Relaxed surfaces of FeMoCl6 (P-31m)

Miller indices refer to the conventional cell with roughly a = 6.1 Å, c = 6.0 Å. A slab's termination, or an adsorbate's site, needn't be the most stable one. Unless it was free, the lattice is the bulk crystal's, which may come from another functional.

A (10-10) slab (12 Cl, 2 Fe and 2 Mo atoms), relaxed in r2SCAN+rVV10+U:
16
Lattice="6.0916 0 0 0.0455 6.1314 0 0 0 23.1629" pbc="T T F"
Cl 1.498 2.127 7.275
Cl 4.639 4.005 7.275
Cl 4.639 1.173 8.914
Fe 0.023 3.066 8.916
Mo 3.069 3.066 8.919
Cl 1.498 4.959 8.914
Cl 1.496 2.12 10.558
Cl 4.641 4.011 10.558
Cl 4.618 0.945 12.605
Cl 1.519 5.186 12.605
Fe 0 0 14.246
Mo 3.046 0 14.244
Cl 1.476 1.893 14.249
Cl 4.662 4.239 14.249
Cl 4.616 0.939 15.888
Cl 1.521 5.192 15.888

A (11-20) slab (24 Cl, 4 Fe and 4 Mo atoms), relaxed in r2SCAN+rVV10+U:
32
Lattice="6.0916 0 0 0 10.6095 0 0 0 27.5621" pbc="T T F"
Cl 4.61 0 7.268
Cl 1.468 1.637 8.208
Cl 1.468 8.973 8.208
Mo 3.039 0 9.16
Fe 6.087 0 9.159
Cl 4.611 1.64 10.103
Cl 4.611 8.969 10.103
Cl 4.702 5.305 10.35
Cl 1.468 0 11.053
Cl 1.558 3.669 11.29
Cl 1.558 6.94 11.29
Fe 0.083 5.305 12.241
Mo 3.13 5.305 12.242
Cl 4.701 3.666 13.191
Cl 4.701 6.943 13.191
Cl 4.691 0 13.428
Cl 1.56 5.305 14.134
Cl 1.55 1.638 14.371
Cl 1.55 8.971 14.371
Fe 0.076 0 15.321
Mo 3.12 0 15.32
Cl 4.692 1.636 16.272
Cl 4.692 8.974 16.272
Cl 4.783 5.305 16.509
Cl 1.548 0 17.212
Cl 1.64 3.665 17.46
Cl 1.64 6.945 17.46
Fe 0.164 5.305 18.404
Mo 3.212 5.305 18.402
Cl 4.783 3.668 19.355
Cl 4.783 6.942 19.355
Cl 1.641 5.305 20.295

A (21-30) slab (36 Cl, 6 Fe and 6 Mo atoms), relaxed in r2SCAN+rVV10+U:
48
Lattice="6.0916 0 0 0.091 16.2154 0 0 0 28.3275" pbc="T T F"
Cl 1.671 14.287 7.269
Cl 4.814 12.501 7.877
Cl 4.813 15.713 8.507
Fe 0.195 13.924 9.125
Mo 3.242 13.923 9.126
Cl 1.601 8.459 9.277
Cl 1.67 12.131 9.735
Cl 4.744 6.686 9.899
Cl 1.67 15.351 10.366
Cl 4.743 9.902 10.508
Cl 4.814 13.559 10.984
Fe 0.127 8.116 11.137
Mo 3.173 8.117 11.139
Cl 1.536 2.692 11.303
Cl 1.601 6.329 11.762
Cl 4.679 0.909 11.916
Cl 1.601 9.551 12.373
Cl 4.679 4.121 12.538
Cl 4.744 7.767 12.999
Fe 0.064 2.335 13.16
Mo 3.108 2.334 13.162
Cl 1.662 13.114 13.308
Cl 1.538 0.545 13.781
Cl 4.805 11.327 13.924
Cl 1.537 3.763 14.404
Cl 4.804 14.545 14.546
Cl 4.68 1.976 15.019
Fe 0.187 12.756 15.167
Mo 3.234 12.756 15.165
Cl 1.598 7.323 15.329
Cl 1.663 10.969 15.789
Cl 4.74 5.539 15.955
Cl 1.663 14.181 16.411
Cl 4.741 8.761 16.566
Cl 4.805 12.398 17.025
Fe 0.124 6.974 17.19
Mo 3.169 6.974 17.189
Cl 1.529 1.531 17.343
Cl 1.599 5.188 17.82
Cl 4.763 15.954 17.962
Cl 1.598 8.404 18.428
Cl 4.672 2.959 18.593
Cl 4.74 6.631 19.05
Fe 0.056 1.167 19.202
Mo 3.1 1.168 19.202
Cl 1.62 15.593 19.82
Cl 1.528 2.59 20.451
Cl 4.671 0.803 21.059

A (11-21) slab (48 Cl, 8 Fe and 8 Mo atoms, net moment 0.8 μB), relaxed in r2SCAN+rVV10+U with the first 20 atoms held:
64
Lattice="8.611 0 0 4.2204 16.7895 0 0 0 25.3434" pbc="T T F"
Cl 6.901 5.37 10.518
Cl 9.011 13.765 10.518
Fe 8.611 6.704 11.545
Fe 10.721 15.099 11.545
Cl 10.321 8.039 12.572
Cl 12.431 16.433 12.572
Cl 6.044 2.605 12.772
Cl 4.022 5.186 12.782
Cl 8.154 11 12.772
Cl 6.132 13.581 12.782
Mo 6.472 5.023 12.915
Mo 8.583 13.418 12.915
Cl 8.923 4.861 13.048
Cl 11.033 13.255 13.048
Cl 6.901 7.442 13.058
Cl 9.011 15.836 13.058
Cl 2.624 2.008 13.259
Cl 4.734 10.403 13.259
Fe 4.334 3.343 14.286
Fe 6.444 11.737 14.286
Cl 6.256 3.013 6.422
Cl 8.382 11.384 6.489
Cl 2.094 3.531 7.023
Cl 4.193 11.907 7.048
Cl 3.975 0.961 7.332
Cl 6.07 9.342 7.347
Mo 4.366 3.488 7.559
Mo 6.473 11.874 7.589
Cl 0.37 0.257 7.736
Cl 4.622 5.743 7.694
Cl 2.493 8.647 7.742
Cl 6.716 14.126 7.703
Fe 2.18 1.515 8.694
Fe 4.286 9.92 8.713
Cl 4.06 3.073 9.813
Cl 6.13 11.446 9.833
Cl 1.685 5.944 10.045
Cl 8.279 8.52 10.047
Cl 3.79 14.353 10.031
Cl 6.177 0.151 10.053
Mo 2.133 8.377 10.144
Mo 4.249 16.774 10.139
Cl 9.112 2.413 10.209
Cl 11.208 10.798 10.204
Cl 4.552 8.148 10.344
Cl 6.668 16.549 10.342
Cl 6.017 4.648 15.337
Cl 8.181 13.095 15.338
Cl 5.982 15.94 15.335
Cl 8.286 1.809 15.382
Cl 3.877 7.573 15.369
Cl 10.384 10.242 15.36
Mo 2.164 1.607 15.599
Mo 4.279 10.059 15.611
Cl 4.582 1.448 15.813
Cl 2.575 3.997 15.842
Cl 6.662 9.829 15.901
Cl 4.627 12.425 15.897
Fe 2.223 8.447 16.648
Fe 4.322 16.751 16.636
Cl 9.286 7.167 17.346
Cl 11.343 15.553 17.337
Cl 1.558 1.095 18.004
Cl 3.652 9.566 18.032

A (11-21) slab (48 Cl, 8 Fe and 8 Mo atoms, net moment 0.7 μB), relaxed in r2SCAN+rVV10+U with the first 20 atoms held:
64
Lattice="8.611 0 0 4.2204 16.7895 0 0 0 25.3434" pbc="T T F"
Cl 6.901 5.37 10.518
Cl 9.011 13.765 10.518
Fe 8.611 6.704 11.545
Fe 10.721 15.099 11.545
Cl 10.321 8.039 12.572
Cl 12.431 16.433 12.572
Cl 6.044 2.605 12.772
Cl 4.022 5.186 12.782
Cl 8.154 11 12.772
Cl 6.132 13.581 12.782
Mo 6.472 5.023 12.915
Mo 8.583 13.418 12.915
Cl 8.923 4.861 13.048
Cl 11.033 13.255 13.048
Cl 6.901 7.442 13.058
Cl 9.011 15.836 13.058
Cl 2.624 2.008 13.259
Cl 4.734 10.403 13.259
Fe 4.334 3.343 14.286
Fe 6.444 11.737 14.286
Cl 8.367 11.407 6.424
Cl 6.261 2.987 6.455
Cl 4.204 11.923 7.018
Cl 2.083 3.515 7.051
Cl 3.961 0.949 7.344
Cl 6.085 9.353 7.332
Mo 4.365 3.481 7.573
Mo 6.476 11.882 7.561
Cl 0.382 0.256 7.743
Cl 4.617 5.732 7.693
Cl 2.479 8.643 7.736
Cl 6.731 14.137 7.691
Fe 2.175 1.517 8.711
Fe 4.289 9.914 8.692
Cl 4.03 3.058 9.822
Cl 6.168 11.465 9.813
Cl 6.172 0.135 10.046
Cl 1.68 5.95 10.038
Cl 3.794 14.343 10.038
Mo 2.137 8.377 10.138
Cl 8.281 8.534 10.052
Mo 4.244 16.771 10.15
Cl 9.103 2.407 10.208
Cl 11.217 10.803 10.204
Cl 4.554 8.147 10.343
Cl 6.667 16.547 10.344
Cl 6.036 4.685 15.322
Cl 8.131 13.04 15.329
Cl 8.325 1.855 15.415
Cl 3.859 7.566 15.378
Cl 10.396 10.224 15.397
Cl 6.019 15.998 15.404
Mo 2.164 1.636 15.64
Mo 4.272 10.026 15.61
Cl 4.621 1.503 15.807
Cl 2.607 4.062 15.818
Cl 6.692 9.848 15.817
Cl 4.695 12.411 15.829
Fe 2.206 8.401 16.692
Fe 4.268 16.766 16.777
Cl 11.301 15.415 17.321
Cl 9.235 7.189 17.397
Cl 1.62 1.204 18.035
Cl 3.685 9.551 18.022
